Relaxed structures from a DFT study of these cases:
- perovskite SrTiO3 with 4 La for Sr and 4 Sc for Ti in 8 formula units; one quasi-random cell, stress-free
- perovskite LaScO3; stress-free

They can include metastable forms, forms that only their symmetry keeps from distorting, and reference structures, such as a clean host or a free molecule. Many lattices were held, and may come from another functional. Learned potentials proposed many of the starting structures, and made any amorphous part.

A crystal, started in the perovskite structure (4 La, 24 O, 4 Sc, 4 Sr and 4 Ti atoms), loosely relaxed in PBEsol with the lattice free:
40
Lattice="7.9349 0.0014 -0.0361 0.0014 7.9198 -0.0146 -0.0361 -0.0146 7.9372" pbc="T T T"
O 5.523 5.593 -0.003
O 5.688 2.35 0.077
Sr 7.771 3.974 0.122
La 3.846 3.985 0.165
O 5.577 0.107 1.683
O 1.813 3.877 1.676
O -0.002 6.197 1.665
O 0.03 1.757 1.817
Ti 5.869 2.007 2.016
Sc 1.949 5.97 1.981
Sc 5.954 5.971 1.985
Ti 1.879 1.992 2.05
O 2.247 0.111 2.184
O 3.97 2.335 2.19
O 6.267 3.887 2.294
O 3.941 5.569 2.303
Sr 0.063 0.016 3.861
Sr 4.08 -0.001 3.884
O 6.134 1.679 3.88
O 1.782 2.28 3.952
O 1.677 5.599 4.041
O 6.274 6.226 3.966
La 3.804 4.002 4.056
La 7.788 3.994 4.123
O 5.695 3.938 5.497
O 3.842 6.14 5.621
O 3.846 1.682 5.761
O 1.681 7.889 5.792
Sc 5.919 5.948 5.948
Ti 1.924 6.027 5.946
Ti 1.959 2.023 6.034
Sc 5.914 1.96 5.954
O 0.054 2.257 6.101
O 2.301 3.894 6.138
O 0.064 5.596 6.22
O 6.012 0 6.424
La 4.002 -0.004 7.804
Sr 0.059 0.012 7.913
O 2.191 1.746 7.909
O 2.328 6.136 7.854

A crystal, started in the perovskite structure (4 La, 24 O, 4 Sc, 4 Sr and 4 Ti atoms), relaxed in PBEsol with the lattice free:
40
Lattice="7.9168 -0.0106 -0.0079 -0.0106 7.9231 0.005 -0.0079 0.005 7.947" pbc="T T T"
O 6.13 5.549 0.034
La 3.952 0.133 0.128
O 5.619 2.29 0.089
La 3.959 4.062 0.213
O 3.892 6.181 1.556
O 6.114 0.099 1.675
O 1.652 0.106 1.786
O 7.856 2.34 1.891
Ti 5.986 1.982 2.024
Sc 1.915 5.972 2.02
Sc 5.902 5.966 2.027
O 3.865 1.67 2.118
Ti 1.995 1.961 2.1
O 2.277 3.9 2.181
O 5.51 3.88 2.313
O 7.873 5.666 2.449
O 6.097 1.716 3.903
Sr 7.89 7.883 3.891
O 1.732 1.845 3.958
La 7.883 3.884 3.967
O 5.452 6.141 4.008
Sr 3.927 0.105 4.13
La 3.927 4.134 4.142
O 2.297 6.049 4.082
O 6.175 3.94 5.574
O 3.836 2.261 5.718
O 1.661 3.915 5.747
O 0.051 6.201 5.707
Sc 5.907 1.971 5.982
Sc 5.903 5.949 6.001
Ti 1.928 6.02 6.015
Ti 1.938 2.045 6.053
O 0.056 1.741 6.164
O 2.248 7.919 6.191
O 5.551 0.005 6.343
O 3.827 5.519 6.273
O 2.188 2.187 7.935
Sr 7.884 3.892 7.861
O 1.649 5.749 7.89
Sr 7.867 7.809 7.857

A crystal, started in the perovskite structure (4 La, 24 O, 4 Sc, 4 Sr and 4 Ti atoms), relaxed in r2SCAN+rVV10 with the lattice free:
40
Lattice="7.9386 -0.0148 -0.0115 -0.0149 7.9404 -0.0077 -0.0115 -0.0078 7.9674" pbc="T T T"
O 6.143 5.579 0.02
La 3.957 0.097 0.105
O 5.67 2.289 0.086
La 3.969 4.047 0.18
O 3.899 6.185 1.565
O 6.128 0.094 1.689
O 1.66 0.1 1.833
O 7.877 2.316 1.909
Ti 5.995 1.975 2.024
Sc 1.917 5.978 2.015
Sc 5.915 5.972 2.018
O 3.874 1.68 2.1
Ti 1.995 1.96 2.093
O 2.271 3.9 2.141
O 5.537 3.88 2.302
O 7.892 5.666 2.42
O 6.075 1.718 3.909
Sr 7.902 7.907 3.895
O 1.769 1.878 3.968
La 7.902 3.906 3.982
O 5.483 6.141 4.005
Sr 3.934 0.084 4.114
La 3.938 4.109 4.131
O 2.289 6.018 4.081
O 6.178 3.938 5.595
O 0.047 6.195 5.702
O 3.842 2.266 5.777
O 1.663 3.917 5.8
Sc 5.92 1.962 5.993
Ti 1.922 6.016 6.017
Sc 5.917 5.952 6.002
O 0.052 1.731 6.143
Ti 1.932 2.03 6.06
O 2.238 7.928 6.157
O 5.575 -0.006 6.347
O 3.831 5.548 6.283
Sr 7.904 3.895 7.901
O 1.649 5.794 7.898
Sr 7.883 7.83 7.874
O 2.153 2.14 7.954

A crystal, started in the perovskite structure (4 La, 24 O, 4 Sc, 4 Sr and 4 Ti atoms), relaxed in LDA with the lattice free:
40
Lattice="7.8434 -0.0146 -0.0123 -0.0146 7.8489 -0.0038 -0.0123 -0.0039 7.8721" pbc="T T T"
O 2.163 2.151 0
O 6.08 5.493 0.021
La 3.904 0.115 0.116
O 5.586 2.269 0.084
La 3.918 4.01 0.189
O 3.854 6.11 1.529
O 6.062 0.087 1.653
O 1.642 0.098 1.779
O 7.796 2.301 1.877
Ti 5.911 1.953 1.999
Sc 1.893 5.912 1.994
Sc 5.845 5.904 1.996
O 3.842 1.659 2.091
Ti 1.96 1.946 2.059
O 2.255 3.863 2.148
O 5.472 3.84 2.286
O 7.797 5.609 2.418
Sr 7.811 7.806 3.834
O 6.032 1.689 3.867
O 1.729 1.836 3.931
La 7.805 3.839 3.924
O 2.274 5.984 4.033
O 5.388 6.079 3.958
Sr 3.884 0.1 4.083
La 3.887 4.078 4.09
O 6.101 3.897 5.514
O 0.038 6.138 5.631
O 3.8 2.244 5.691
O 1.645 3.886 5.707
Sc 5.848 1.942 5.923
Ti 1.897 5.935 5.945
Sc 5.843 5.887 5.931
Ti 1.914 1.997 5.982
O 2.224 0.003 6.115
O 0.047 1.724 6.102
O 3.785 5.482 6.215
O 5.496 -0.003 6.279
Sr 7.807 3.833 7.784
O 1.616 5.703 7.81
Sr 7.784 7.718 7.767
